Relaxed structures from a DFT study of Mn on Al's site at the antiphase boundary on (111) in Al3Sc (Pm-3m)

They can include metastable forms and reference structures, such as a clean host or a free molecule. Learned potentials proposed many of the starting structures, and made any amorphous part.

A guest at one site (Al89MnSc30, net moment 3.7 μB), relaxed in r2SCAN:
120
Lattice="8.6692 -5.0052 0 0 10.0104 0 -1.3245 -0.7647 23.8138" pbc="T T T"
Sc 5.724 -3.368 1.199
Al 1.39 -0.865 1.203
Al 4.279 -0.865 1.203
Al 7.169 -0.865 1.202
Al -0.055 1.638 1.202
Sc 2.834 1.638 1.199
Al 5.724 1.638 1.203
Al 1.389 4.14 1.202
Al 4.28 4.14 1.202
Al 7.169 4.14 1.203
Sc -0.055 6.643 1.199
Al 2.833 6.644 1.204
Al 7.165 -4.2 3.571
Sc 2.836 -1.697 3.56
Al 5.724 -1.702 3.571
Al 1.392 0.806 3.57
Al 4.276 0.806 3.573
Al 7.172 0.806 3.569
Sc -0.056 3.307 3.554
Al 2.834 3.305 3.571
Sc 5.724 3.305 3.557
Al 1.385 5.813 3.571
Al 4.283 5.812 3.571
Al -0.056 8.308 3.572
Al 4.283 -2.525 5.934
Al 7.178 -2.527 5.932
Sc -0.053 -0.03 5.945
Al 2.84 -0.033 5.939
Sc 5.727 -0.03 5.941
Al 1.39 2.479 5.926
Al 4.293 2.479 5.939
Al 7.168 2.473 5.934
Al -0.053 4.978 5.929
Sc 2.837 4.982 5.943
Al 5.727 4.977 5.929
Al 1.398 7.485 5.935
Sc 5.732 -3.366 8.308
Al 1.388 -0.858 8.31
Al 7.164 -0.859 8.297
Al -0.054 1.635 8.307
Al 5.704 1.62 8.338
Sc 2.823 1.655 8.292
Al 7.185 4.147 8.296
Al 1.409 4.16 8.305
Al 4.275 4.151 8.3
Sc -0.054 6.647 8.31
Al 2.838 6.65 8.301
Al 4.309 -0.823 8.354
Sc 2.844 -1.711 10.593
Sc -0.042 3.327 10.573
Sc 5.756 3.349 10.583
Al 1.454 0.817 10.728
Al 7.126 0.817 10.708
Al 4.292 5.821 10.722
Al 7.198 -4.171 10.771
Al 5.731 -1.661 10.767
Mn 4.294 0.835 10.766
Al 2.878 3.296 10.767
Al 1.398 5.818 10.771
Al -0.034 8.324 10.774
Al 2.944 0.029 13.041
Al 4.373 -2.482 13.08
Al 0.054 0.028 13.118
Al 5.781 0.027 13.056
Al 1.475 2.542 13.077
Al 7.254 2.53 13.076
Al 0.013 5.035 13.074
Al 2.918 5.037 13.106
Al 5.82 5.034 13.081
Sc 7.265 -2.482 13.278
Sc 4.368 2.541 13.268
Sc 1.477 7.531 13.282
Al 1.508 -0.789 15.547
Sc 4.391 -0.803 15.545
Al 7.278 -0.789 15.544
Al 0.067 1.702 15.549
Al 2.935 1.694 15.545
Al 5.844 1.698 15.535
Sc 1.497 4.21 15.536
Al 4.394 4.215 15.549
Sc 7.285 4.207 15.541
Al 2.954 6.706 15.55
Al 5.824 -3.31 15.553
Al 0.04 6.702 15.553
Al 7.285 -4.133 17.922
Al 2.941 -1.638 17.916
Al 5.839 -1.634 17.924
Sc 1.507 0.87 17.909
Al 4.394 0.873 17.919
Sc 7.281 0.87 17.906
Al 0.05 3.368 17.914
Al 2.949 3.373 17.92
Al 5.829 3.367 17.914
Al 1.503 5.878 17.921
Sc 4.395 5.876 17.909
Al 0.06 8.377 17.921
Al 4.398 -2.462 20.281
Sc 7.288 -2.465 20.297
Al 0.06 0.036 20.283
Al 2.958 0.036 20.28
Al 5.839 0.036 20.283
Al 1.508 2.545 20.279
Sc 4.398 2.541 20.296
Al 7.287 2.544 20.28
Al 0.066 5.042 20.278
Al 2.949 5.041 20.282
Al 5.847 5.04 20.279
Sc 1.507 7.546 20.297
Al 5.843 -3.299 22.65
Al 1.508 -0.796 22.65
Al 7.288 -0.797 22.649
Al 0.062 1.707 22.65
Al 2.953 1.706 22.649
Al 4.398 4.209 22.65
Al 0.063 6.712 22.65
Sc 4.398 -0.796 22.653
Al 5.842 1.707 22.65
Sc 1.508 4.209 22.652
Sc 7.288 4.209 22.652
Al 2.952 6.712 22.65

A guest at one site (Al89MnSc30, net moment 3.5 μB), relaxed in r2SCAN:
120
Lattice="8.6692 -5.0052 0 0 10.0104 0 -1.3245 -0.7647 23.8138" pbc="T T T"
Sc 5.721 -3.371 1.206
Al 1.387 -0.868 1.21
Al 4.276 -0.868 1.21
Al 7.167 -0.869 1.209
Al -0.059 1.635 1.21
Sc 2.831 1.635 1.206
Al 5.721 1.635 1.208
Al 1.387 4.137 1.21
Al 4.277 4.137 1.208
Al 7.167 4.138 1.21
Sc -0.059 6.64 1.206
Al 2.831 6.642 1.209
Al 7.163 -4.204 3.582
Sc 2.831 -1.701 3.566
Al 5.723 -1.709 3.582
Al 1.388 0.801 3.579
Al 4.272 0.801 3.58
Al 7.169 0.802 3.576
Sc -0.058 3.302 3.566
Al 2.829 3.299 3.58
Sc 5.72 3.302 3.564
Al 1.381 5.811 3.582
Al 4.279 5.808 3.576
Al -0.059 8.306 3.582
Al 4.282 -2.537 5.936
Al 7.182 -2.532 5.95
Al 2.833 -0.036 5.949
Sc 5.723 -0.033 5.949
Al 1.385 2.471 5.949
Al 4.285 2.474 5.948
Al 7.17 2.473 5.939
Al -0.056 4.977 5.936
Sc 2.832 4.973 5.949
Al 5.726 4.973 5.939
Al 1.398 7.486 5.95
Sc -0.053 -0.03 5.961
Sc 5.73 -3.37 8.319
Al 4.292 -0.861 8.309
Al 7.161 -0.863 8.306
Sc 2.839 1.639 8.316
Al 5.722 1.63 8.312
Al 1.401 4.147 8.309
Al 4.272 4.141 8.312
Al 7.183 4.147 8.306
Sc -0.053 6.647 8.319
Al 2.833 6.633 8.306
Al 1.372 -0.834 8.373
Al -0.036 1.605 8.373
Sc 2.877 -1.73 10.589
Sc 5.75 3.32 10.58
Sc -0.06 3.357 10.589
Al 7.178 0.835 10.724
Al 4.312 5.798 10.724
Al 7.239 -4.184 10.776
Al 5.749 -1.693 10.775
Al 4.273 0.801 10.759
Al 2.83 3.3 10.759
Al 1.408 5.825 10.775
Al -0.004 8.361 10.776
Mn 1.425 0.823 10.961
Al 4.377 -2.5 13.083
Al 0.043 0.025 13.127
Al 2.935 -0.007 13.079
Al 5.819 0.018 13.104
Al 1.461 2.545 13.079
Al 7.257 2.526 13.075
Al 0.023 5.04 13.083
Al 2.925 5.03 13.104
Al 5.816 5.022 13.075
Sc 7.272 -2.487 13.281
Sc 4.353 2.513 13.258
Sc 1.482 7.541 13.281
Sc 4.391 -0.801 15.537
Al 5.845 1.702 15.54
Sc 1.502 4.203 15.537
Al 4.397 4.211 15.54
Sc 7.291 4.209 15.532
Al 5.819 -3.312 15.552
Al 1.508 -0.792 15.556
Al 7.28 -0.792 15.55
Al 0.068 1.702 15.556
Al 2.933 1.693 15.554
Al 0.041 6.695 15.552
Al 2.954 6.7 15.55
Al 7.284 -4.137 17.922
Al 2.942 -1.64 17.919
Al 5.838 -1.634 17.921
Sc 1.506 0.869 17.92
Al 4.393 0.87 17.921
Sc 7.283 0.869 17.912
Al 0.051 3.368 17.919
Al 2.95 3.37 17.921
Al 5.831 3.366 17.911
Al 1.504 5.873 17.921
Sc 4.394 5.872 17.912
Al 0.059 8.376 17.922
Al 4.396 -2.464 20.283
Sc 7.286 -2.467 20.299
Al 0.058 0.033 20.288
Al 2.956 0.034 20.285
Al 5.839 0.035 20.286
Al 1.507 2.543 20.285
Sc 4.396 2.538 20.298
Al 7.286 2.542 20.284
Al 0.064 5.039 20.283
Al 2.949 5.039 20.286
Al 5.844 5.039 20.284
Sc 1.506 7.544 20.299
Al 5.841 -3.302 22.654
Al 1.506 -0.8 22.656
Sc 4.396 -0.8 22.656
Al 7.286 -0.8 22.655
Al 0.06 1.705 22.656
Al 2.952 1.704 22.655
Al 5.84 1.704 22.655
Sc 1.506 4.207 22.656
Al 4.396 4.206 22.655
Sc 7.285 4.206 22.658
Al 0.061 6.709 22.654
Al 2.95 6.709 22.655

A guest at one site (Al89MnSc30, net moment 3.8 μB), relaxed in r2SCAN:
120
Lattice="8.6692 -5.0052 0 0 10.0104 0 -1.3245 -0.7647 23.8138" pbc="T T T"
Sc 5.718 -3.371 1.205
Al 1.383 -0.868 1.205
Al 4.274 -0.867 1.208
Al 7.163 -0.869 1.205
Al -0.062 1.634 1.207
Sc 2.828 1.634 1.205
Al 5.717 1.636 1.208
Al 1.382 4.137 1.206
Al 4.274 4.136 1.207
Al 7.162 4.138 1.209
Sc -0.063 6.64 1.203
Al 2.827 6.642 1.205
Al 7.152 -4.205 3.581
Sc 2.826 -1.701 3.559
Al 5.715 -1.703 3.573
Al 1.382 0.8 3.571
Al 4.266 0.808 3.583
Al 7.16 0.803 3.572
Sc -0.064 3.3 3.561
Al 2.827 3.296 3.574
Sc 5.713 3.305 3.566
Al 1.372 5.811 3.566
Al 4.276 5.808 3.572
Al -0.066 8.306 3.575
Al 4.273 -2.537 5.934
Al 7.167 -2.534 5.935
Sc -0.064 -0.033 5.945
Al 2.829 -0.029 5.93
Sc 5.718 -0.033 5.946
Al 1.386 2.472 5.937
Al 7.162 2.469 5.934
Al -0.064 4.971 5.936
Sc 2.806 4.985 5.906
Al 1.389 7.482 5.939
Al 4.28 2.502 5.983
Al 5.692 4.958 5.98
Sc 5.742 -3.329 8.316
Al 1.365 -0.876 8.305
Al 4.291 -0.856 8.3
Al 7.166 -0.85 8.302
Al -0.061 1.629 8.304
Sc 2.81 1.599 8.319
Al 5.695 1.665 8.305
Al 1.446 4.146 8.302
Al 7.133 4.148 8.299
Mn 4.264 4.15 8.324
Sc -0.058 6.64 8.311
Al 2.85 6.598 8.3
Sc 2.852 -1.69 10.572
Sc -0.036 3.316 10.574
Sc 5.75 3.303 10.613
Al 1.401 0.809 10.739
Al 7.175 0.8 10.718
Al 2.879 3.323 10.736
Al 4.281 5.791 10.667
Al 7.186 -4.191 10.779
Al 5.742 -1.7 10.783
Al 4.299 0.817 10.778
Al 1.402 5.826 10.777
Al -0.034 8.317 10.774
Al 4.372 -2.482 13.078
Al 0.049 0.025 13.134
Al 2.931 0.013 13.087
Al 5.828 0.022 13.13
Al 1.49 2.53 13.073
Al 7.264 2.519 13.089
Al 0.041 5.024 13.08
Al 2.945 5.028 13.108
Al 5.814 5.028 13.08
Sc 7.271 -2.48 13.283
Sc 4.378 2.519 13.289
Sc 1.486 7.53 13.281
Sc 1.51 4.202 15.543
Al 5.826 -3.311 15.556
Al 1.508 -0.794 15.554
Sc 4.396 -0.801 15.553
Al 7.29 -0.794 15.554
Al 0.07 1.699 15.553
Al 2.937 1.691 15.561
Al 5.848 1.698 15.558
Al 4.398 4.212 15.556
Sc 7.284 4.204 15.55
Al 0.047 6.696 15.556
Al 2.96 6.705 15.552
Al 7.286 -4.136 17.928
Al 2.941 -1.641 17.924
Al 5.843 -1.635 17.929
Sc 1.506 0.867 17.916
Al 4.396 0.869 17.93
Sc 7.287 0.868 17.915
Al 0.053 3.365 17.922
Al 2.953 3.37 17.928
Al 5.831 3.366 17.925
Al 1.507 5.874 17.927
Sc 4.397 5.874 17.915
Al 0.063 8.375 17.929
Al 4.397 -2.463 20.286
Sc 7.288 -2.467 20.303
Al 0.059 0.033 20.29
Al 2.955 0.033 20.287
Al 5.839 0.033 20.289
Al 1.507 2.542 20.286
Sc 4.396 2.538 20.304
Al 7.287 2.542 20.286
Al 0.066 5.039 20.285
Al 2.949 5.038 20.288
Al 5.845 5.038 20.286
Sc 1.507 7.542 20.303
Al 5.839 -3.301 22.656
Al 1.504 -0.799 22.656
Sc 4.394 -0.799 22.656
Al 7.284 -0.8 22.655
Al 0.059 1.703 22.656
Al 2.949 1.703 22.655
Al 5.838 1.704 22.656
Sc 1.504 4.206 22.655
Al 4.394 4.205 22.656
Sc 7.283 4.206 22.656
Al 0.059 6.708 22.654
Al 2.949 6.71 22.655

A guest at one site (Al89MnSc30, net moment 3.8 μB), relaxed in r2SCAN:
120
Lattice="8.6692 -5.0052 0 0 10.0104 0 -1.3245 -0.7647 23.8138" pbc="T T T"
Al 8.579 -3.412 1.199
Sc 5.694 -3.327 1.199
Al 4.264 -0.85 1.202
Al 7.163 -0.865 1.2
Sc 2.827 1.638 1.199
Al 5.745 1.685 1.202
Al 1.39 4.126 1.202
Al 4.326 4.142 1.202
Mn 7.162 4.141 1.202
Sc -0.039 6.604 1.199
Al 2.828 6.645 1.201
Al 1.329 9.145 1.199
Al 7.156 -4.232 3.524
Al -0.092 8.322 3.524
Sc 2.823 -1.699 3.551
Al 5.716 -1.708 3.575
Al 1.383 0.804 3.566
Al 4.265 0.802 3.567
Al 7.165 0.808 3.565
Sc -0.065 3.304 3.551
Al 2.822 3.301 3.567
Sc 5.694 3.293 3.591
Al 1.374 5.813 3.575
Al 4.277 5.81 3.565
Al 4.268 -2.529 5.93
Al 7.17 -2.532 5.924
Sc -0.064 -0.031 5.937
Al 2.825 -0.034 5.926
Sc 5.718 -0.031 5.94
Al 1.378 2.473 5.926
Al 4.275 2.474 5.939
Al 7.167 2.472 5.926
Al -0.061 4.969 5.93
Sc 2.827 4.977 5.94
Al 5.719 4.979 5.926
Al 1.387 7.484 5.924
Sc 5.72 -3.366 8.304
Al 1.378 -0.861 8.299
Al 4.288 -0.856 8.298
Al 7.158 -0.863 8.299
Al -0.062 1.632 8.299
Sc 2.829 1.639 8.306
Al 5.716 1.629 8.302
Al 4.264 4.144 8.302
Al 1.398 4.151 8.298
Al 7.179 4.151 8.298
Sc -0.06 6.645 8.304
Al 2.826 6.639 8.299
Sc 2.847 -1.687 10.576
Sc -0.042 3.317 10.576
Sc 5.737 3.318 10.574
Al 1.393 0.81 10.715
Al 7.172 0.809 10.72
Al 4.282 5.815 10.72
Al 7.184 -4.185 10.773
Al 5.741 -1.689 10.773
Al 4.294 0.82 10.774
Al 2.852 3.317 10.775
Al 1.403 5.825 10.773
Al -0.037 8.322 10.773
Al 4.368 -2.476 13.077
Al 0.045 0.032 13.128
Al 2.925 0.024 13.077
Al 5.825 0.033 13.132
Al 1.478 2.529 13.077
Al 7.257 2.529 13.077
Al 0.035 5.029 13.077
Al 2.936 5.037 13.132
Al 5.814 5.029 13.077
Sc 7.261 -2.475 13.279
Sc 4.372 2.53 13.28
Sc 1.482 7.534 13.279
Sc 4.391 -0.797 15.544
Sc 1.5 4.209 15.544
Sc 7.279 4.208 15.543
Al 5.821 -3.308 15.555
Al 1.503 -0.79 15.551
Al 7.283 -0.789 15.552
Al 0.063 1.705 15.551
Al 2.931 1.698 15.555
Al 5.842 1.704 15.552
Al 4.392 4.216 15.552
Al 0.041 6.704 15.555
Al 2.953 6.71 15.552
Al 7.282 -4.129 17.923
Al 2.939 -1.635 17.918
Al 5.837 -1.63 17.926
Sc 1.503 0.874 17.909
Al 4.392 0.874 17.926
Sc 7.282 0.872 17.912
Al 0.048 3.371 17.918
Al 2.948 3.375 17.926
Al 5.827 3.37 17.919
Al 1.502 5.878 17.926
Sc 4.391 5.878 17.912
Al 0.06 8.379 17.923
Al 4.394 -2.455 20.279
Sc 7.283 -2.461 20.298
Al 0.063 0.042 20.276
Al 2.956 0.039 20.281
Al 5.838 0.043 20.292
Al 1.507 2.549 20.281
Sc 4.396 2.544 20.302
Al 7.283 2.542 20.282
Al 0.066 5.041 20.279
Al 2.951 5.042 20.292
Al 5.838 5.044 20.282
Sc 1.505 7.547 20.298
Al 7.282 -0.792 22.645
Sc 7.305 4.223 22.613
Al 2.95 6.711 22.645
Al 5.837 -3.3 22.652
Al 1.507 -0.795 22.654
Sc 4.393 -0.793 22.654
Al 0.059 1.711 22.654
Al 2.949 1.708 22.651
Al 5.839 1.739 22.697
Sc 1.505 4.21 22.654
Al 4.42 4.196 22.697
Al 0.056 6.714 22.652

A guest at one site (Al89MnSc30, net moment 3.7 μB), relaxed in r2SCAN:
120
Lattice="8.6692 -5.0052 0 0 10.0104 0 -1.3245 -0.7647 23.8138" pbc="T T T"
Sc 5.74 -3.315 1.195
Al 1.375 -0.869 1.197
Al 4.271 -0.854 1.197
Al 7.171 -0.839 1.197
Al -0.063 1.65 1.197
Sc 2.804 1.609 1.195
Al 5.688 1.697 1.2
Al 1.436 4.151 1.196
Mn 4.273 4.152 1.197
Al 7.107 4.152 1.2
Al 2.855 6.607 1.195
Sc -0.063 6.654 1.195
Sc 2.826 -1.691 3.546
Sc -0.062 3.318 3.547
Al 2.853 3.328 3.52
Al 4.276 5.789 3.517
Al 7.154 -4.189 3.565
Al 5.715 -1.696 3.571
Al 1.387 0.819 3.568
Al 4.266 0.818 3.564
Al 7.166 0.813 3.56
Sc 5.738 3.304 3.588
Al 1.379 5.82 3.565
Al -0.061 8.318 3.563
Al 4.272 -2.525 5.916
Al 7.176 -2.513 5.93
Sc -0.062 -0.017 5.936
Al 2.827 -0.025 5.925
Sc 5.716 -0.02 5.936
Al 1.387 2.486 5.915
Al 4.276 2.489 5.927
Al 7.168 2.481 5.931
Al -0.06 4.983 5.923
Sc 2.829 4.986 5.933
Al 5.715 4.991 5.922
Al 1.396 7.495 5.928
Sc 5.719 -3.354 8.3
Al 7.157 -0.851 8.296
Al 1.379 -0.849 8.296
Al 4.287 -0.845 8.292
Al -0.062 1.646 8.294
Al 5.717 1.641 8.297
Sc 2.83 1.652 8.299
Al 1.398 4.162 8.291
Al 4.265 4.156 8.296
Al 7.181 4.163 8.295
Al 2.827 6.649 8.295
Sc -0.06 6.657 8.303
Sc 2.847 -1.676 10.571
Sc -0.043 3.33 10.571
Sc 5.737 3.33 10.57
Al 1.393 0.822 10.713
Al 7.172 0.821 10.716
Al 4.283 5.827 10.714
Al 7.184 -4.173 10.77
Al 5.742 -1.677 10.769
Al 4.294 0.832 10.77
Al 2.852 3.329 10.769
Al 1.404 5.837 10.769
Al -0.038 8.335 10.771
Al 4.366 -2.464 13.074
Al 0.044 0.044 13.129
Al 2.924 0.035 13.073
Al 5.824 0.044 13.128
Al 1.476 2.541 13.072
Al 7.255 2.543 13.074
Al 0.034 5.039 13.073
Al 5.813 5.04 13.074
Al 2.935 5.05 13.127
Sc 7.26 -2.464 13.275
Sc 4.37 2.541 13.275
Sc 1.48 7.547 13.275
Al 1.5 -0.777 15.549
Sc 4.388 -0.785 15.541
Al 7.28 -0.778 15.548
Al 0.061 1.715 15.548
Al 5.84 1.716 15.548
Sc 1.498 4.219 15.54
Al 4.39 4.228 15.548
Sc 7.278 4.22 15.542
Al 2.951 6.721 15.547
Al 5.818 -3.296 15.552
Al 2.929 1.709 15.551
Al 0.039 6.714 15.55
Al 7.279 -4.121 17.922
Al 2.936 -1.623 17.917
Al 5.835 -1.619 17.92
Sc 1.502 0.884 17.908
Al 4.39 0.885 17.922
Sc 7.28 0.885 17.905
Al 0.045 3.381 17.915
Al 2.947 3.386 17.92
Al 5.826 3.382 17.918
Al 1.5 5.892 17.919
Sc 4.391 5.889 17.909
Al 0.056 8.392 17.92
Sc 7.282 -2.453 20.295
Al 4.393 -2.444 20.275
Al 0.051 0.047 20.278
Al 5.83 0.05 20.281
Al 2.949 0.055 20.285
Al 1.504 2.552 20.278
Sc 4.39 2.555 20.299
Al 7.28 2.56 20.278
Al 0.054 5.058 20.269
Al 2.949 5.055 20.281
Al 5.836 5.054 20.284
Sc 1.504 7.56 20.295
Al 5.834 -3.289 22.641
Al 1.502 -0.781 22.641
Al 7.277 -0.785 22.65
Al 0.059 1.719 22.648
Al 5.834 1.72 22.648
Sc 1.478 4.234 22.609
Al 0.055 6.726 22.649
Al 2.946 6.721 22.649
Sc 4.391 -0.782 22.651
Al 2.944 1.75 22.693
Al 4.364 4.207 22.693
Sc 7.279 4.22 22.65
